Relaxed structures: Pa-3 CoS2(100) on Ibam SiS2(010)

1 cell of CoS2(100) on 1 of SiS2(010), with [001] along [001]; the film is strained by +1.4% and +0.4% in the plane and −0.9% along its normal. The learned potential PET-MAD placed the film on the substrate, for up to three pairs of terminations. DFT then relaxed up to 6 Å on each side of the interface, with the rest of the substrate held and the rest of the film rigid, and the same atoms of each slab alone.

The interface (10 Co, 36 S and 8 Si atoms), relaxed in r2SCAN+rVV10:
54
Lattice="5.5245 0 0 0 5.5796 0 0 0 44.8" pbc="T T F"
S 2.76 1.646 6.966
S 5.522 3.941 6.969
Si 1.379 2.792 8.119
Si 4.141 2.793 8.119
S 5.522 1.631 9.255
S 2.759 3.947 9.261
S 2.762 1.167 11.829
S 0 4.412 11.829
Si 1.381 0 12.958
Si 4.143 0 12.958
S 0 1.167 14.086
S 2.762 4.412 14.086
S 2.762 1.623 16.576
S 0 3.957 16.576
Si 1.381 2.79 17.704
Si 4.143 2.79 17.704
S 0 1.623 18.833
S 2.762 3.957 18.833
S 2.762 1.16 21.335
S 0 4.411 21.332
Si 1.384 5.57 22.468
Si 4.146 5.577 22.468
S 0.003 1.152 23.609
S 2.766 4.413 23.607
S 2.895 2.001 25.703
S 0.132 3.563 25.703
Co 4.997 1.42 26.35
Co 2.234 4.144 26.35
S 1.637 0.767 26.84
S 4.399 4.797 26.84
S 4.385 2.005 28.494
S 1.623 3.56 28.494
Co 2.232 1.385 29.077
Co 4.994 4.18 29.076
S 0.082 0.777 29.672
S 2.845 4.788 29.672
S 2.849 2 31.229
S 0.086 3.566 31.229
Co 5.005 1.388 31.827
Co 2.243 4.178 31.827
S 1.637 0.776 32.425
S 4.399 4.789 32.425
S 4.399 2 33.955
S 1.637 3.566 33.955
Co 2.243 1.388 34.553
Co 5.005 4.178 34.553
S 0.086 0.776 35.151
S 2.849 4.789 35.151
S 2.849 2 36.681
S 0.086 3.566 36.681
Co 5.005 1.388 37.279
Co 2.243 4.178 37.279
S 1.637 0.776 37.877
S 4.399 4.789 37.877

The slab of Ibam SiS2(010) alone (16 S and 8 Si atoms), relaxed in r2SCAN+rVV10:
24
Lattice="5.5245 0 0 0 5.5796 0 0 0 30.24" pbc="T T F"
S 2.76 1.646 6.752
S 5.522 3.941 6.756
Si 1.379 2.792 7.906
Si 4.141 2.793 7.906
S 5.522 1.631 9.042
S 2.759 3.947 9.047
S 2.762 1.167 11.616
S 0 4.412 11.616
Si 1.381 0 12.744
Si 4.143 0 12.744
S 0 1.167 13.872
S 2.762 4.412 13.872
S 2.762 1.623 16.363
S 0 3.957 16.363
Si 1.381 2.79 17.491
Si 4.143 2.79 17.491
S 0 1.623 18.619
S 2.762 3.957 18.619
S 2.768 1.16 21.193
S 0.004 4.424 21.196
Si 1.385 0.005 22.335
Si 4.147 0.002 22.334
S 0.003 1.152 23.486
S 2.766 4.438 23.488

The strained slab of Pa-3 CoS2(100) alone (10 Co and 20 S atoms), relaxed in r2SCAN+rVV10:
30
Lattice="5.5245 0 0 0 5.5796 0 0 0 25.6" pbc="T T F"
S 2.924 2.034 6.665
S 0.162 3.531 6.666
Co 4.992 1.443 7.375
Co 2.23 4.121 7.376
S 1.635 0.774 7.785
S 4.397 4.791 7.785
S 4.385 2.007 9.483
S 1.622 3.559 9.484
Co 2.23 1.383 10.057
Co 4.992 4.183 10.057
S 0.083 0.774 10.654
S 2.845 4.792 10.655
S 2.852 1.999 12.202
S 0.089 3.565 12.202
Co 5.008 1.388 12.8
Co 2.246 4.177 12.8
S 1.64 0.776 13.398
S 4.402 4.789 13.398
S 4.402 1.999 14.928
S 1.64 3.565 14.928
Co 2.246 1.388 15.526
Co 5.008 4.177 15.526
S 0.089 0.776 16.124
S 2.852 4.789 16.124
S 2.852 1.999 17.654
S 0.089 3.565 17.654
Co 5.008 1.388 18.252
Co 2.246 4.177 18.252
S 1.64 0.776 18.85
S 4.402 4.789 18.85
